Relaxed surfaces of GdTa3O6 (P6322)

Miller indices refer to the conventional cell with roughly a = 5.0 Å, c = 11.8 Å. A slab's termination, or an adsorbate's site, needn't be the most stable one. Unless it was free, the lattice is the bulk crystal's, which may come from another functional.

A (0001) slab (4 Gd, 24 O and 12 Ta atoms, net moment 28.7 μB), relaxed in r2SCAN:
40
Lattice="5.0337 0 0 0 8.7186 0 0 0 27.1527" pbc="T T F"
Gd 5.016 5.813 7.95
O 0.823 4.367 9.3
O 3.34 5.819 9.31
O 0.835 7.249 9.3
O 0.84 1.458 9.403
O 3.368 2.931 9.404
O 3.36 8.693 9.406
Ta 1.678 0.026 10.607
Ta 4.194 1.439 10.606
Ta 1.702 2.892 10.605
Ta 4.169 4.35 10.659
Ta 1.677 5.8 10.654
Ta 4.192 7.29 10.661
O 0.828 1.47 11.934
O 3.37 2.898 11.948
O 0.836 4.34 11.938
O 0.862 7.268 11.94
O 3.334 8.707 11.949
O 3.345 5.83 11.96
Gd 0.024 2.904 13.562
Gd 2.493 7.264 13.591
O 4.205 1.471 15.193
O 1.655 2.909 15.213
O 4.217 4.348 15.204
O 1.689 5.829 15.219
O 4.181 7.257 15.205
O 1.681 8.699 15.215
Ta 0.84 1.441 16.499
Ta 3.359 2.931 16.492
Ta 0.839 4.385 16.545
Ta 3.357 5.798 16.547
Ta 0.815 7.251 16.548
Ta 3.381 8.709 16.493
O 4.191 4.334 17.747
O 1.677 5.818 17.749
O 4.182 7.29 17.748
O 4.21 1.46 17.842
O 1.694 0.008 17.853
O 1.682 2.89 17.853
Gd 2.535 1.454 19.203

A (0001) slab (2 Gd, 12 O and 6 Ta atoms, net moment 13.9 μB), relaxed in r2SCAN with the first 10 atoms held:
20
Lattice="5.0337 0 0 -2.5168 4.3593 0 0 0 25.5219" pbc="T T F"
O 1.689 0.013 10.315
O 4.177 1.456 10.315
O 1.684 2.889 10.315
Gd 2.517 1.453 11.946
O 3.344 0.013 13.576
O 0.856 1.456 13.576
O 3.35 2.889 13.576
Ta 1.669 0 14.889
Ta -0.835 1.445 14.889
Ta 1.682 2.914 14.889
O 1.702 0.042 7.828
O 4.146 1.453 7.828
O 1.702 2.864 7.828
Ta 0.771 1.453 8.986
Ta -1.644 2.965 8.986
Ta 0.873 4.3 8.986
O 0.828 1.481 16.213
O -1.648 2.902 16.213
O 0.821 4.336 16.213
Gd 0 2.906 17.774

A (11-20) slab (10 Gd, 60 O and 30 Ta atoms, net moment 66.1 μB), relaxed in r2SCAN:
100
Lattice="8.7186 0 0 0 11.7727 0 0 0 28.8119" pbc="T T F"
Ta 1.477 5.854 7.825
Ta 7.241 5.919 7.825
Ta 4.359 5.886 7.858
O 8.67 4.551 8.534
O 0.048 7.222 8.534
O 2.905 4.639 8.573
O 5.851 4.559 8.573
O 5.813 7.134 8.573
O 2.867 7.213 8.573
Gd 7.27 2.901 9.631
Gd 1.449 8.872 9.631
O 5.863 1.268 10.188
O 8.677 1.29 10.197
O 0.042 10.483 10.197
O 2.855 10.505 10.188
O 2.896 1.315 10.295
Ta 0 5.886 10.281
Ta 2.915 5.896 10.278
Ta 5.804 5.877 10.278
O 5.823 10.458 10.295
Ta 4.359 0 10.939
Ta 1.449 0.026 10.982
Ta 7.27 11.747 10.982
O 1.449 4.583 11.112
O 4.355 4.582 11.129
O 7.277 4.565 11.117
O 1.441 7.208 11.117
O 4.364 7.19 11.129
O 7.27 7.19 11.112
Gd 2.909 2.933 11.841
Gd 5.81 8.84 11.841
O 4.35 1.283 12.633
O 4.369 10.49 12.633
O 1.464 1.289 12.665
O 7.265 1.306 12.68
O 1.454 10.467 12.68
O 7.254 10.484 12.665
Ta 1.448 5.877 12.798
Ta 4.359 5.886 12.812
Ta 7.271 5.896 12.798
Ta 0 0 13.495
Ta 5.803 0.004 13.504
Ta 2.916 11.768 13.504
O 2.904 4.574 13.609
O 5.827 4.575 13.631
O 8.706 4.573 13.636
O 0.013 7.199 13.636
O 2.892 7.198 13.631
O 5.814 7.199 13.609
Gd 7.266 2.943 14.406
Gd 1.453 8.83 14.406
O 2.904 1.313 15.203
O 5.827 1.311 15.181
O 8.706 1.313 15.176
O 0.013 10.46 15.176
O 2.892 10.461 15.181
O 5.814 10.46 15.203
Ta 0 5.886 15.317
Ta 2.916 5.891 15.308
Ta 5.803 5.882 15.308
Ta 1.448 0.009 16.014
Ta 4.359 0 16
Ta 7.271 11.763 16.014
O 1.464 4.597 16.147
O 7.265 4.58 16.132
O 1.454 7.192 16.132
O 7.254 7.175 16.147
O 4.35 4.604 16.179
O 4.369 7.169 16.179
Gd 2.909 2.954 16.971
Gd 5.81 8.819 16.971
O 1.449 1.304 17.7
O 4.355 1.304 17.683
O 7.277 1.322 17.695
O 1.441 10.451 17.695
O 4.364 10.469 17.683
O 7.27 10.469 17.7
Ta 1.449 5.861 17.83
Ta 7.27 5.912 17.83
Ta 4.359 5.886 17.873
Ta 0 0 18.531
Ta 5.804 0.009 18.534
O 2.896 4.571 18.517
O 5.823 7.201 18.517
Ta 2.915 11.763 18.534
O 5.863 4.618 18.624
O 8.677 4.596 18.615
O 0.042 7.176 18.615
O 2.855 7.154 18.624
Gd 7.27 2.986 19.181
Gd 1.449 8.787 19.181
O 2.905 1.248 20.239
O 5.851 1.327 20.239
O 2.867 10.446 20.239
O 5.813 10.525 20.239
O 8.67 1.336 20.278
O 0.048 10.437 20.278
Ta 1.477 0.033 20.987
Ta 4.359 0 20.954
Ta 7.241 11.74 20.987

A (11-21) slab (10 Gd, 60 O and 30 Ta atoms, net moment 70.3 μB), relaxed in r2SCAN with the first 33 atoms held:
100
Lattice="8.7186 0 0 4.3593 12.0387 0 0 0 27.4853" pbc="T T F"
O 4.346 11.571 11.85
O 7.262 11.565 11.878
O 10.188 11.569 11.856
Ta 5.805 10.108 12.412
Ta 8.719 10.111 12.399
Ta 11.632 10.108 12.412
Gd 10.172 7.056 12.612
Ta 2.914 4.003 12.813
Ta 5.805 4.003 12.813
Ta 8.719 4.001 12.826
O 7.262 2.547 13.347
O 1.47 2.542 13.369
O 4.346 2.541 13.375
Gd 2.906 0.773 13.843
O 5.816 8.472 13.791
O 8.732 8.478 13.762
O 11.608 8.476 13.768
O 4.373 5.108 13.924
O 7.249 5.109 13.918
O 10.175 5.114 13.895
O 5.829 11.043 14.317
O 8.705 11.044 14.311
O 11.621 11.038 14.339
Ta 4.359 9.585 14.86
Ta 7.273 9.582 14.873
Ta 10.164 9.582 14.873
Gd 5.812 6.53 15.074
Ta 1.445 3.477 15.274
Ta 4.359 3.474 15.287
Ta 7.273 3.477 15.274
O 2.903 2.021 15.808
O 5.829 2.016 15.83
O 8.705 2.015 15.836
Ta 8.703 5.013 7.949
Ta 2.92 5.052 7.917
Ta 5.811 4.95 7.958
Gd 10.164 8.114 8.112
O 4.339 3.534 8.429
O 1.484 3.571 8.365
O 7.257 3.631 8.444
O 7.238 6.169 8.921
O 8.752 9.557 8.906
O 11.586 9.577 8.909
O 4.391 6.169 8.951
O 10.168 6.166 9.048
O 5.822 9.524 8.981
Gd 2.905 1.741 9.12
O 1.502 0.027 9.43
O 4.307 0.044 9.43
O 7.261 0.038 9.525
Ta 7.264 10.638 9.942
Ta 4.364 10.669 9.91
Ta 10.168 10.693 9.949
Gd 5.8 7.603 10.135
Ta 10.157 4.517 10.348
Ta 4.362 4.52 10.359
Ta 7.274 4.531 10.354
O 2.899 3.066 10.893
O 5.823 3.078 10.907
O 8.714 3.076 10.908
O 4.369 9.042 11.281
O 7.251 9.027 11.304
O 10.173 9.024 11.304
Gd 7.274 1.314 11.365
O 2.886 5.628 11.439
O 5.809 5.635 11.421
O 8.738 5.634 11.454
O 4.374 7.969 16.234
Gd 7.24 0.3 16.347
O 5.816 4.576 16.34
O 7.256 7.971 16.252
O 10.158 7.971 16.285
O 2.883 4.574 16.361
O 8.74 4.553 16.383
O 4.345 10.511 16.757
O 7.274 10.52 16.784
O 10.171 10.505 16.773
Ta 5.8 9.083 17.334
Ta 8.72 9.076 17.333
Ta 11.63 9.069 17.327
Gd 10.15 5.926 17.594
Ta 8.699 2.93 17.804
Ta 2.947 2.972 17.762
Ta 5.819 3 17.81
O 4.335 1.495 18.194
O 7.253 1.526 18.157
O 1.523 1.541 18.303
Gd 7.281 11.934 18.54
O 4.342 3.954 18.72
O 7.297 3.966 18.699
O 10.184 4.072 18.703
O 2.857 7.474 18.785
O 5.813 7.531 18.77
O 8.769 7.47 18.811
O 11.625 9.986 19.246
O 5.857 10.034 19.278
O 8.66 10.035 19.306
Ta 4.356 8.616 19.713
Ta 7.223 8.562 19.729
Ta 10.21 8.671 19.755
